Relaxed structures from a DFT study of phenol adsorbed on fluorinated α-Al2O3(0001), with 15.3 bridging F per nm²

They can include metastable forms and reference structures, such as a clean host or a free molecule. Learned potentials proposed many of the starting structures, and made any amorphous part.

A slab (Al42C6F42H6O43), relaxed in r2SCAN+rVV10 with the first 28 atoms held:
139
Lattice="12.5758 0 0 -6.2879 10.891 0 0 0 27" pbc="T T F"
F 10.91 0.639 5
F 1.387 1.123 5.001
F 3.873 1.349 5.001
F 6.419 2.195 5.001
F 9.472 2.679 5
F -0.618 2.905 5
F 1.928 3.751 5
F 4.981 4.235 5
F 7.466 4.461 5
F -2.563 5.307 5
F 0.489 5.791 5
F 2.975 6.017 5
F 5.521 6.863 5
F -4.002 7.347 5
F -1.516 7.573 5
F 1.03 8.419 5.001
F 4.082 8.903 5
F 6.568 9.129 5
F -3.462 9.975 5
F -0.409 10.459 5
F 2.077 10.684 5
Al 5.391 1.038 5.824
Al 0.899 2.593 5.824
Al 8.984 4.149 5.824
Al 4.492 5.705 5.824
Al 0.001 7.261 5.824
Al -4.49 8.817 5.824
Al 3.594 10.373 5.824
Al 2.696 0.519 6.153
Al 10.78 2.074 6.152
Al 6.288 3.631 6.153
Al 1.798 5.186 6.152
Al -2.695 6.742 6.152
Al 5.391 8.298 6.152
Al 0.899 9.854 6.152
O 4.28 0.076 7.066
O 6.778 0.555 7.066
O 9.604 0.924 7.066
O -0.212 1.632 7.066
O 2.286 2.112 7.066
O 5.113 2.479 7.066
O 7.873 3.188 7.065
O 10.372 3.667 7.066
O 0.621 4.036 7.066
O 3.381 4.744 7.066
O 5.88 5.224 7.066
O 8.707 5.592 7.066
O -1.11 6.3 7.066
O 1.388 6.78 7.066
O 4.215 7.148 7.065
O 6.975 7.855 7.066
O -3.103 8.335 7.066
O -0.277 8.703 7.067
O 2.482 9.412 7.066
O 4.981 9.892 7.066
O -4.768 10.259 7.066
Al 0.001 0 7.88
Al 8.084 1.556 7.88
Al 3.594 3.112 7.885
Al -0.898 4.668 7.879
Al 7.187 6.223 7.885
Al 2.696 7.78 7.878
Al -1.797 9.335 7.882
Al 5.389 1.038 8.426
Al 0.899 2.592 8.425
Al 8.983 4.149 8.426
Al 4.493 5.704 8.426
Al -0.001 7.262 8.425
Al -4.492 8.815 8.426
Al 3.593 10.373 8.425
O 8.362 0.112 9.243
O 11.187 0.483 9.243
O 1.11 0.959 9.24
O 3.868 1.666 9.241
O 6.699 2.037 9.238
O 9.199 2.517 9.242
O -0.62 3.225 9.244
O 2.204 3.593 9.242
O 4.701 4.07 9.24
O 7.465 4.781 9.24
O -2.285 5.15 9.242
O 0.214 5.629 9.242
O 2.971 6.337 9.239
O 5.798 6.707 9.241
O 8.298 7.184 9.245
O -1.52 7.891 9.244
O 1.306 8.262 9.243
O 3.806 8.741 9.24
O 6.563 9.448 9.24
O -3.185 9.816 9.242
O -0.685 10.296 9.243
Al 2.693 0.518 10.162
Al 10.78 2.074 10.162
Al 6.288 3.629 10.16
Al 1.797 5.187 10.151
Al -2.697 6.742 10.164
Al 5.39 8.297 10.161
Al 0.898 9.855 10.163
Al -0.001 -0.001 10.475
Al 8.085 1.558 10.475
Al 3.596 3.106 10.485
Al -0.899 4.668 10.474
Al 7.183 6.221 10.486
Al 2.695 7.781 10.472
Al -1.798 9.336 10.477
F 7.057 0.402 11.312
F 9.599 1.244 11.312
F -0.485 1.468 11.312
F 2.551 1.956 11.304
F 5.116 2.781 11.295
F 7.603 3.027 11.307
F -1.924 3.513 11.314
F 0.617 4.359 11.315
F 3.103 4.585 11.304
F 6.141 5.065 11.29
F 8.702 5.908 11.313
F -1.383 6.135 11.313
F 1.67 6.623 11.312
F 4.207 7.47 11.309
F 6.701 7.698 11.307
F -2.824 8.179 11.314
F -0.282 9.023 11.313
F 2.208 9.246 11.313
F 5.258 9.737 11.311
F -4.775 10.574 11.31
F -2.285 10.804 11.311
H 2.765 3.818 13.793
O 3.592 3.334 13.888
H 3.399 5.997 13.9
C 4.401 5.604 14.041
C 4.61 4.229 14.057
H 6.029 2.639 14.23
C 5.892 3.714 14.227
C 5.482 6.465 14.186
H 5.316 7.535 14.163
C 6.767 5.961 14.347
C 6.962 4.583 14.369
H 7.961 4.179 14.492
H 7.608 6.635 14.456

A slab (Al42C6F42H6O43), relaxed in r2SCAN+rVV10 with the first 28 atoms held:
139
Lattice="12.5758 0 0 -6.2879 10.891 0 0 0 27" pbc="T T F"
F 10.91 0.639 5
F 1.387 1.123 5.001
F 3.873 1.349 5.001
F 6.419 2.195 5.001
F 9.472 2.679 5
F -0.618 2.905 5
F 1.928 3.751 5
F 4.981 4.235 5
F 7.466 4.461 5
F -2.563 5.307 5
F 0.489 5.791 5
F 2.975 6.017 5
F 5.521 6.863 5
F -4.002 7.347 5
F -1.516 7.573 5
F 1.03 8.419 5.001
F 4.082 8.903 5
F 6.568 9.129 5
F -3.462 9.975 5
F -0.409 10.459 5
F 2.077 10.684 5
Al 5.391 1.038 5.824
Al 0.899 2.593 5.824
Al 8.984 4.149 5.824
Al 4.492 5.705 5.824
Al 0.001 7.261 5.824
Al -4.49 8.817 5.824
Al 3.594 10.373 5.824
Al 2.696 0.519 6.153
Al 10.78 2.074 6.152
Al 6.289 3.631 6.153
Al 1.797 5.187 6.152
Al -2.694 6.742 6.152
Al 5.391 8.298 6.152
Al 0.899 9.854 6.153
O 4.28 0.076 7.066
O 6.778 0.556 7.066
O 9.604 0.924 7.066
O -0.212 1.632 7.066
O 2.286 2.112 7.066
O 5.113 2.48 7.066
O 7.873 3.188 7.065
O 10.371 3.667 7.066
O 0.621 4.036 7.066
O 3.381 4.744 7.065
O 5.88 5.223 7.066
O 8.707 5.591 7.065
O -1.11 6.3 7.066
O 1.388 6.78 7.067
O 4.214 7.147 7.066
O 6.976 7.856 7.066
O -3.102 8.336 7.066
O -0.276 8.703 7.067
O 2.483 9.412 7.066
O 4.981 9.892 7.065
O -4.767 10.26 7.066
Al 0.001 -0.001 7.88
Al 8.085 1.556 7.881
Al 3.594 3.112 7.879
Al -0.898 4.668 7.879
Al 7.187 6.223 7.884
Al 2.696 7.781 7.885
Al -1.796 9.335 7.881
Al 5.39 1.037 8.426
Al 0.898 2.592 8.425
Al 8.982 4.149 8.425
Al 4.493 5.706 8.425
Al 0.001 7.262 8.426
Al -4.491 8.816 8.425
Al 3.593 10.373 8.426
O 8.361 0.113 9.243
O 11.188 0.483 9.242
O 1.112 0.962 9.243
O 3.868 1.667 9.24
O 6.697 2.038 9.241
O 9.197 2.517 9.242
O -0.621 3.224 9.243
O 2.204 3.594 9.242
O 4.702 4.071 9.239
O 7.465 4.78 9.241
O -2.286 5.15 9.242
O 0.212 5.627 9.24
O 2.972 6.335 9.243
O 5.801 6.708 9.237
O 8.3 7.184 9.241
O -1.52 7.891 9.243
O 1.308 8.261 9.245
O 3.806 8.742 9.241
O 6.565 9.451 9.238
O -3.184 9.817 9.243
O -0.684 10.296 9.243
Al 2.695 0.518 10.162
Al 10.779 2.074 10.162
Al 6.288 3.631 10.163
Al 1.795 5.187 10.153
Al -2.697 6.742 10.162
Al 5.392 8.299 10.157
Al 0.901 9.853 10.164
Al 0 0.001 10.475
Al 8.084 1.557 10.476
Al 3.595 3.112 10.473
Al -0.9 4.668 10.473
Al 7.184 6.223 10.484
Al 2.699 7.777 10.486
Al -1.796 9.335 10.476
F 7.057 0.401 11.312
F 9.599 1.244 11.312
F -0.486 1.469 11.312
F 2.566 1.958 11.314
F 5.108 2.788 11.303
F 7.599 3.025 11.311
F -1.926 3.513 11.313
F 0.615 4.356 11.314
F 3.099 4.577 11.313
F 6.14 5.069 11.289
F 8.703 5.909 11.311
F -1.383 6.135 11.312
F 1.657 6.62 11.305
F 4.221 7.464 11.299
F 6.712 7.707 11.297
F -2.824 8.18 11.313
F -0.282 9.022 11.313
F 2.21 9.247 11.313
F 5.26 9.738 11.31
F -4.774 10.58 11.312
F -2.283 10.803 11.312
H 2.555 5.721 13.782
O 3.214 6.416 13.876
C 4.441 5.845 14.046
H 5.381 7.766 14.032
H 3.753 3.809 14.098
C 4.616 4.467 14.147
C 5.539 6.697 14.115
C 5.893 3.945 14.306
C 6.809 6.163 14.275
H 7.663 6.83 14.322
H 6.023 2.871 14.373
C 6.997 4.787 14.368
H 7.992 4.376 14.483

A slab (Al42C6F42H6O43), relaxed in r2SCAN+rVV10 with the first 28 atoms held:
139
Lattice="12.5758 0 0 -6.2879 10.891 0 0 0 27" pbc="T T F"
F 10.91 0.639 5
F 1.387 1.123 5.001
F 3.873 1.349 5.001
F 6.419 2.195 5.001
F 9.472 2.679 5
F -0.618 2.905 5
F 1.928 3.751 5
F 4.981 4.235 5
F 7.466 4.461 5
F -2.563 5.307 5
F 0.489 5.791 5
F 2.975 6.017 5
F 5.521 6.863 5
F -4.002 7.347 5
F -1.516 7.573 5
F 1.03 8.419 5.001
F 4.082 8.903 5
F 6.568 9.129 5
F -3.462 9.975 5
F -0.409 10.459 5
F 2.077 10.684 5
Al 5.391 1.038 5.824
Al 0.899 2.593 5.824
Al 8.984 4.149 5.824
Al 4.492 5.705 5.824
Al 0.001 7.261 5.824
Al -4.49 8.817 5.824
Al 3.594 10.373 5.824
Al 2.696 0.519 6.153
Al 10.78 2.075 6.153
Al 6.289 3.63 6.152
Al 1.797 5.186 6.152
Al -2.694 6.742 6.152
Al 5.391 8.299 6.152
Al 0.899 9.855 6.152
O 4.28 0.076 7.066
O 6.779 0.555 7.065
O 9.604 0.924 7.066
O -0.212 1.632 7.066
O 2.286 2.113 7.066
O 5.113 2.48 7.065
O 7.874 3.188 7.065
O 10.372 3.668 7.065
O 0.622 4.036 7.066
O 3.381 4.744 7.066
O 5.879 5.225 7.064
O 8.708 5.592 7.064
O -1.109 6.3 7.066
O 1.388 6.78 7.066
O 4.215 7.148 7.065
O 6.975 7.856 7.065
O -3.102 8.336 7.066
O -0.276 8.703 7.066
O 2.483 9.412 7.066
O 4.982 9.891 7.066
O -4.768 10.259 7.066
Al 0.001 0.001 7.881
Al 8.084 1.556 7.884
Al 3.594 3.112 7.883
Al -0.897 4.668 7.881
Al 7.187 6.224 7.878
Al 2.695 7.78 7.879
Al -1.796 9.336 7.88
Al 5.39 1.037 8.425
Al 0.9 2.594 8.427
Al 8.984 4.148 8.425
Al 4.492 5.706 8.424
Al 0 7.261 8.426
Al -4.49 8.817 8.425
Al 3.593 10.374 8.426
O 8.363 0.113 9.244
O 11.19 0.482 9.242
O 1.113 0.961 9.242
O 3.869 1.668 9.24
O 6.7 2.036 9.235
O 9.2 2.516 9.24
O -0.62 3.225 9.243
O 2.206 3.594 9.245
O 4.703 4.073 9.237
O 7.462 4.785 9.235
O -2.286 5.15 9.243
O 0.215 5.63 9.243
O 2.972 6.338 9.242
O 5.798 6.71 9.239
O 8.299 7.186 9.242
O -1.52 7.891 9.243
O 1.307 8.263 9.242
O 3.807 8.741 9.243
O 6.566 9.447 9.243
O -3.184 9.817 9.242
O -0.685 10.296 9.241
Al 2.697 0.52 10.163
Al 10.78 2.075 10.164
Al 6.288 3.629 10.152
Al 1.798 5.186 10.162
Al -2.695 6.742 10.163
Al 5.391 8.298 10.16
Al 0.899 9.858 10.162
Al 0.002 0 10.476
Al 8.086 1.562 10.484
Al 3.597 3.111 10.483
Al -0.897 4.667 10.477
Al 7.186 6.221 10.471
Al 2.694 7.781 10.473
Al -1.796 9.335 10.475
F 7.054 0.403 11.309
F 9.603 1.239 11.309
F -0.484 1.467 11.312
F 2.566 1.956 11.312
F 5.12 2.783 11.289
F 7.608 3.048 11.281
F -1.923 3.512 11.313
F 0.618 4.357 11.313
F 3.113 4.584 11.312
F 6.136 5.075 11.293
F 8.698 5.911 11.31
F -1.386 6.134 11.314
F 1.67 6.625 11.313
F 4.208 7.466 11.314
F 6.697 7.686 11.315
F -2.824 8.18 11.313
F -0.281 9.023 11.312
F 2.209 9.248 11.313
F 5.262 9.734 11.312
F -4.772 10.577 11.311
F -2.281 10.803 11.312
H 4.735 4.844 13.932
O 4.83 3.89 14.015
H 5.715 1.49 14.124
C 6.155 3.583 14.12
H 6.867 5.611 14.132
C 7.837 1.875 14.25
C 6.499 2.235 14.168
C 8.48 4.188 14.243
C 7.144 4.561 14.167
H 8.102 0.825 14.281
H 9.877 2.556 14.335
C 8.835 2.845 14.283
H 9.245 4.955 14.265

A slab (Al42C6F42H6O43), relaxed in r2SCAN+rVV10 with the first 28 atoms held:
139
Lattice="12.5758 0 0 -6.2879 10.891 0 0 0 27" pbc="T T F"
F 10.91 0.639 5
F 1.387 1.123 5.001
F 3.873 1.349 5.001
F 6.419 2.195 5.001
F 9.472 2.679 5
F -0.618 2.905 5
F 1.928 3.751 5
F 4.981 4.235 5
F 7.466 4.461 5
F -2.563 5.307 5
F 0.489 5.791 5
F 2.975 6.017 5
F 5.521 6.863 5
F -4.002 7.347 5
F -1.516 7.573 5
F 1.03 8.419 5.001
F 4.082 8.903 5
F 6.568 9.129 5
F -3.462 9.975 5
F -0.409 10.459 5
F 2.077 10.684 5
Al 5.391 1.038 5.824
Al 0.899 2.593 5.824
Al 8.984 4.149 5.824
Al 4.492 5.705 5.824
Al 0.001 7.261 5.824
Al -4.49 8.817 5.824
Al 3.594 10.373 5.824
Al 2.696 0.519 6.153
Al 10.78 2.075 6.153
Al 6.289 3.63 6.153
Al 1.797 5.186 6.152
Al -2.694 6.742 6.152
Al 5.39 8.298 6.152
Al 0.899 9.855 6.152
O 4.28 0.076 7.066
O 6.778 0.555 7.065
O 9.605 0.923 7.066
O -0.212 1.632 7.066
O 2.286 2.113 7.066
O 5.113 2.48 7.065
O 7.874 3.188 7.066
O 10.372 3.668 7.066
O 0.622 4.036 7.066
O 3.381 4.744 7.066
O 5.88 5.224 7.064
O 8.708 5.592 7.065
O -1.11 6.3 7.066
O 1.388 6.779 7.066
O 4.215 7.148 7.065
O 6.975 7.856 7.065
O -3.103 8.335 7.066
O -0.276 8.703 7.066
O 2.483 9.411 7.066
O 4.982 9.891 7.066
O -4.768 10.259 7.066
Al 0.001 0.001 7.881
Al 8.085 1.556 7.884
Al 3.594 3.112 7.883
Al -0.897 4.667 7.881
Al 7.187 6.223 7.878
Al 2.695 7.78 7.879
Al -1.796 9.336 7.88
Al 5.39 1.037 8.425
Al 0.9 2.593 8.427
Al 8.984 4.148 8.426
Al 4.492 5.705 8.424
Al 0 7.261 8.426
Al -4.49 8.817 8.425
Al 3.594 10.374 8.426
O 8.363 0.112 9.243
O 11.19 0.481 9.242
O 1.113 0.961 9.242
O 3.869 1.668 9.24
O 6.699 2.036 9.235
O 9.2 2.516 9.24
O -0.62 3.224 9.243
O 2.206 3.594 9.245
O 4.704 4.073 9.237
O 7.462 4.784 9.236
O -2.286 5.15 9.243
O 0.214 5.629 9.243
O 2.972 6.337 9.242
O 5.798 6.709 9.239
O 8.299 7.186 9.242
O -1.52 7.891 9.243
O 1.307 8.262 9.242
O 3.807 8.741 9.243
O 6.566 9.447 9.243
O -3.184 9.817 9.242
O -0.685 10.295 9.241
Al 2.697 0.52 10.163
Al 10.78 2.074 10.164
Al 6.288 3.628 10.153
Al 1.798 5.186 10.162
Al -2.695 6.741 10.163
Al 5.391 8.298 10.16
Al 0.899 9.857 10.161
Al 0.002 0 10.476
Al 8.085 1.56 10.484
Al 3.597 3.111 10.482
Al -0.898 4.666 10.477
Al 7.187 6.221 10.471
Al 2.694 7.781 10.473
Al -1.796 9.335 10.475
F 7.052 0.401 11.307
F 9.604 1.237 11.308
F -0.484 1.467 11.312
F 2.566 1.956 11.312
F 5.119 2.783 11.289
F 7.608 3.045 11.282
F -1.924 3.511 11.313
F 0.618 4.356 11.312
F 3.112 4.585 11.31
F 6.14 5.075 11.297
F 8.698 5.911 11.311
F -1.386 6.134 11.314
F 1.669 6.625 11.313
F 4.208 7.466 11.314
F 6.697 7.686 11.315
F -2.824 8.18 11.313
F -0.281 9.022 11.311
F 2.209 9.248 11.313
F 5.262 9.734 11.312
F -4.772 10.577 11.311
F -2.281 10.802 11.312
H 4.848 4.934 13.903
O 4.869 3.976 13.996
H 5.564 1.517 14.109
C 6.165 3.569 14.114
H 7.035 5.536 14.137
C 6.404 2.198 14.162
C 7.228 4.467 14.172
H 7.89 0.667 14.286
C 7.708 1.735 14.255
C 8.778 2.624 14.299
C 8.529 3.99 14.259
H 9.352 4.695 14.291
H 9.794 2.255 14.362
